Relaxed surfaces of YAlN2 (Pna21)

Miller indices refer to the conventional cell with roughly a = 5.7 Å, b = 7.0 Å, c = 5.4 Å. A slab's termination, or an adsorbate's site, needn't be the most stable one. Unless it was free, the lattice is the bulk crystal's, which may come from another functional.

A (100) slab (8 Al, 16 N and 8 Y atoms), relaxed in r2SCAN:
32
Lattice="5.2615 0 0 0 6.9981 0 0 0 25.5591" pbc="T T F"
Y 2.519 5.977 7.529
N 4.637 5.839 7.74
Al 2.706 2.558 8.487
N 4.472 2.717 8.488
N 1.841 4.173 8.602
Al 5.206 4.372 8.778
Y 5.102 0.668 8.963
N 2.211 0.824 8.952
Y 2.551 4.604 10.739
N 4.908 4.735 10.697
Al 2.642 0.903 10.954
N 4.477 0.695 11.108
Y 5.156 2.722 11.706
N 2.242 2.576 11.783
N 1.862 6.437 11.758
Al 0.01 6.204 11.858
Al 2.641 2.705 13.702
N 4.493 2.938 13.801
N 4.873 6.075 13.776
Y 2.526 6.221 13.853
N 1.846 4.194 14.451
Al 0.012 4.402 14.605
Y 5.182 1.105 14.82
N 2.277 1.236 14.862
Y 2.471 4.167 16.596
N 4.842 4.323 16.607
Al 2.575 0.873 16.781
N 4.472 0.674 16.957
Al 0.075 6.057 17.072
N 1.842 6.216 17.071
N 2.007 2.339 17.819
Y 5.15 2.478 18.03

A (210) slab (16 Al, 32 N and 16 Y atoms), relaxed in r2SCAN with the first 25 atoms held:
64
Lattice="5.2615 0 0 0 15.211 0 0 0 25.6772" pbc="T T F"
Al 2.616 11.757 11.079
N 4.484 11.652 11.319
Y 5.136 13.792 11.354
N 2.212 13.608 11.467
N 4.843 2.265 11.618
Y 2.505 2.473 11.564
N 2.212 4.733 12.007
Y 5.136 4.525 12.061
N 4.843 8.601 12.159
Y 2.505 8.417 12.271
N 1.853 10.557 12.306
Al 5.247 10.452 12.546
N 1.853 1.015 13.131
Al 2.616 14.509 13.144
Al 5.247 1.26 13.221
N 4.484 14.755 13.235
Al 2.616 5.318 13.819
N 4.484 5.212 14.059
Y 5.136 7.353 14.094
N 2.212 7.169 14.207
Y 2.505 11.245 14.304
N 4.843 11.036 14.359
N 2.212 13.505 14.747
Y 5.136 13.297 14.802
N 4.843 2.161 14.899
N 1.796 13.806 7.835
N 4.431 12.351 7.899
Al 2.668 12.279 8.08
Al 0.043 13.885 8.111
Y 5.09 5.205 8.517
N 4.455 3.141 8.678
Al 2.672 3.304 8.688
N 2.069 5.019 8.742
Y 2.484 8.655 8.707
N 4.679 8.595 8.905
Y 5.087 10.788 9.311
N 2.212 10.915 9.263
N 4.84 15.135 9.42
N 1.826 1.936 9.523
Y 2.515 15.019 9.471
Al 5.225 1.816 9.725
Al 2.593 5.769 10.414
N 1.829 7.492 10.399
N 4.476 5.973 10.485
Al 5.202 7.701 10.494
Y 2.483 1.988 14.993
N 1.86 4.168 15.119
Al 5.229 4.051 15.313
Al 2.578 8.024 15.901
N 4.468 8.271 16.01
N 1.846 9.78 15.953
Al 5.218 10.016 15.977
Al 2.561 14.139 16.599
N 2.036 0.76 16.787
N 4.467 14.094 16.83
Y 5.132 1.014 16.914
N 4.811 4.699 17.083
Y 2.434 4.764 17.13
N 2.103 6.9 17.382
N 4.673 10.97 17.54
Y 5.091 6.873 17.573
Al 0.036 12.678 17.65
N 1.825 12.803 17.687
Y 2.469 10.752 17.835

A (320) slab (24 Al, 48 N and 24 Y atoms), relaxed in r2SCAN with the first 32 atoms held:
96
Lattice="5.2615 0 0 0 24.1389 0 0 0 24.5558" pbc="T T F"
N 1.853 17.565 11.104
N 4.843 15.604 11.179
Y 2.505 9.449 11.284
Y 2.505 15.434 11.312
N 1.853 23.29 11.279
Al 5.247 23.545 11.341
N 4.843 9.248 11.362
Al 5.247 17.488 11.354
Al 2.616 3.505 11.475
Y 5.136 5.558 11.517
Y 5.136 11.543 11.545
N 2.212 11.744 11.467
Al 2.616 21.587 11.487
N 4.484 21.841 11.55
N 2.212 5.388 11.65
N 4.484 3.427 11.725
N 1.853 2.452 12.831
N 4.843 0.491 12.906
Y 2.505 0.322 13.039
N 1.853 8.177 13.006
Y 2.505 18.475 13.011
Al 5.247 2.375 13.081
Al 5.247 8.432 13.068
N 4.843 18.274 13.088
Al 2.616 6.474 13.214
Al 2.616 12.531 13.202
Y 5.136 14.584 13.244
N 2.212 20.771 13.194
N 4.484 6.728 13.276
Y 5.136 20.57 13.272
N 2.212 14.414 13.377
N 4.484 12.454 13.452
Y 2.5 21.2 7.749
Y 2.454 15.488 7.783
N 1.845 23.232 7.767
Y 5.105 11.804 7.946
N 4.708 21.411 7.909
N 1.815 5.256 7.969
N 4.739 15.486 7.969
Y 5.06 17.642 7.958
N 2.175 17.715 8.012
N 4.446 3.804 8.249
N 2.071 11.649 8.195
Al 0.105 23.09 8.197
Al 0.064 5.345 8.259
Al 2.681 9.949 8.342
Al 2.677 3.761 8.403
N 4.464 9.788 8.351
N 1.833 8.69 9.324
Y 2.512 0.269 9.456
Y 2.528 6.579 9.515
N 4.851 6.695 9.453
Al 5.234 8.591 9.54
N 1.834 14.34 9.524
N 4.845 0.129 9.565
Al 5.21 14.595 9.605
Al 2.596 12.625 9.741
Al 2.603 18.528 9.71
Y 5.129 2.426 9.804
N 2.194 2.605 9.762
N 4.481 12.854 9.78
N 4.486 18.4 9.907
N 2.25 20.438 9.913
Y 5.133 20.532 9.882
N 4.881 9.58 14.643
N 1.856 11.618 14.648
Y 2.502 9.486 14.674
N 4.825 3.275 14.794
Y 2.498 3.454 14.752
Al 5.234 11.491 14.846
N 1.851 17.164 14.776
Al 5.226 17.393 14.815
N 2.214 5.75 14.991
Al 2.579 15.424 14.951
N 4.464 15.678 15.032
Al 2.603 21.428 15.016
Y 5.158 23.439 15.041
Y 5.143 5.611 15.1
N 2.22 23.323 15.103
N 4.464 21.328 15.232
Al 0.046 2.118 16.153
Al 0.05 20.07 16.214
N 1.834 20.231 16.205
Al 2.695 0.534 16.297
N 1.815 2.076 16.306
Al 2.736 6.929 16.359
N 4.701 18.369 16.361
N 4.806 12.303 16.543
N 4.446 0.624 16.587
N 2.078 8.607 16.647
Y 2.43 12.377 16.598
N 2.108 14.533 16.586
Y 2.475 18.214 16.61
N 4.475 6.786 16.789
Y 5.131 8.819 16.806
Y 5.084 14.531 16.773

A (100) slab (12 Al, 24 N and 12 Y atoms), relaxed in r2SCAN with the first 20 atoms held:
48
Lattice="5.2615 0 0 0 6.9981 0 0 0 31.5158" pbc="T T F"
Y 5.136 2.653 11.921
N 2.212 2.439 11.952
N 4.843 5.938 13.607
Y 2.505 6.152 13.638
Al 2.616 2.612 13.849
N 4.484 2.802 14.029
N 1.853 4.196 14.509
Al 5.247 4.387 14.688
Y 5.136 0.846 14.899
N 2.212 1.06 14.931
Y 2.505 4.346 16.617
N 4.843 4.559 16.585
Al 2.616 0.888 16.827
N 4.484 0.697 17.007
N 1.853 6.301 17.487
Al 5.247 6.111 17.667
N 2.212 2.439 17.909
Y 5.136 2.653 17.877
N 4.843 5.938 19.563
Y 2.505 6.152 19.595
Y 2.535 6.013 7.574
N 4.653 5.903 7.797
N 4.462 2.753 8.149
Al 2.709 2.593 8.304
N 1.827 4.172 8.578
Al 5.184 4.351 8.72
Y 5.116 0.791 8.89
N 2.215 0.913 8.915
Y 2.51 4.408 10.717
N 4.849 4.549 10.675
Al 2.629 0.87 10.889
N 4.479 0.691 11.048
N 1.837 6.325 11.556
Al 5.234 6.116 11.715
Al 2.603 2.616 19.8
N 4.468 2.826 19.959
N 1.848 4.19 20.467
Al 5.26 4.369 20.626
Y 5.14 0.909 20.798
N 2.219 1.05 20.841
Y 2.485 4.29 22.626
N 4.846 4.413 22.6
Al 2.553 0.852 22.795
N 4.458 0.673 22.938
Al 0.079 6.092 23.212
N 1.831 6.252 23.367
N 2.023 2.404 23.718
Y 5.165 2.514 23.942

A (210) slab (24 Al, 48 N and 24 Y atoms), relaxed in r2SCAN with the first 35 atoms held:
96
Lattice="5.2615 0 0 0 15.211 0 0 0 31.1581" pbc="T T F"
Al 5.247 10.452 12.546
N 1.853 1.015 13.131
Al 2.616 14.509 13.144
Al 5.247 1.26 13.221
N 4.484 14.755 13.235
Al 2.616 5.318 13.819
N 4.484 5.212 14.059
Y 5.136 7.353 14.094
N 2.212 7.169 14.207
Y 2.505 11.245 14.304
N 4.843 11.036 14.359
N 2.212 13.505 14.747
Y 5.136 13.297 14.802
N 4.843 2.161 14.899
Y 2.505 1.978 15.012
N 1.853 4.118 15.047
Al 5.247 4.013 15.287
Al 2.616 8.07 15.885
N 1.853 9.786 15.871
N 4.484 8.316 15.975
Al 5.247 10.032 15.962
Al 2.616 14.089 16.56
Y 5.136 0.914 16.835
N 4.484 13.984 16.8
N 2.212 0.73 16.947
Y 2.505 4.806 17.045
N 4.843 4.597 17.099
Y 5.136 6.857 17.542
N 2.212 7.066 17.488
N 4.843 10.933 17.64
Y 2.505 10.749 17.752
N 1.853 12.89 17.787
Al 5.247 12.785 18.027
Al 2.616 1.631 18.625
N 1.853 3.347 18.612
N 1.797 13.862 7.83
N 4.428 12.414 7.91
Al 2.665 12.334 8.093
Al 0.045 13.945 8.109
Y 5.086 5.259 8.507
N 4.46 3.201 8.732
N 2.064 5.079 8.746
Y 2.488 8.681 8.711
Al 2.673 3.364 8.756
N 4.687 8.626 8.905
Y 5.093 10.821 9.28
N 2.215 10.941 9.252
N 4.848 15.189 9.427
Y 2.514 15.081 9.471
N 1.832 2.004 9.604
Al 5.228 1.863 9.768
Al 2.589 5.823 10.42
N 1.834 7.549 10.421
N 4.472 6.026 10.474
Al 5.205 7.745 10.505
Al 2.624 11.743 11.081
N 4.49 11.634 11.296
Y 5.115 13.796 11.323
N 2.234 13.637 11.389
N 4.83 2.289 11.653
Y 2.511 2.513 11.661
Y 5.125 4.553 12.01
N 2.208 4.781 12.002
N 4.844 8.612 12.191
Y 2.508 8.468 12.293
N 1.846 10.592 12.322
N 4.478 1.901 18.694
Al 5.255 3.603 18.715
Al 2.614 7.653 19.322
N 4.484 7.521 19.524
Y 5.128 9.661 19.574
N 2.207 9.512 19.662
N 4.855 13.348 19.858
Y 2.481 13.54 19.854
Y 5.13 0.457 20.214
N 2.232 0.591 20.188
Y 2.488 4.31 20.492
N 4.885 4.469 20.462
N 1.866 6.5 20.62
Al 5.234 6.38 20.814
Al 2.573 10.332 21.385
N 4.462 10.576 21.486
N 1.835 12.074 21.48
Al 5.209 12.321 21.474
Al 2.57 1.215 22.049
N 4.475 1.17 22.269
N 2.052 3.045 22.264
Y 5.147 3.297 22.421
N 4.807 7.041 22.574
Y 2.434 7.085 22.637
N 2.104 9.215 22.869
Y 5.089 9.205 23.064
N 4.663 13.25 23.051
Al 0.037 14.955 23.08
N 1.829 15.084 23.123
Y 2.461 13.039 23.354
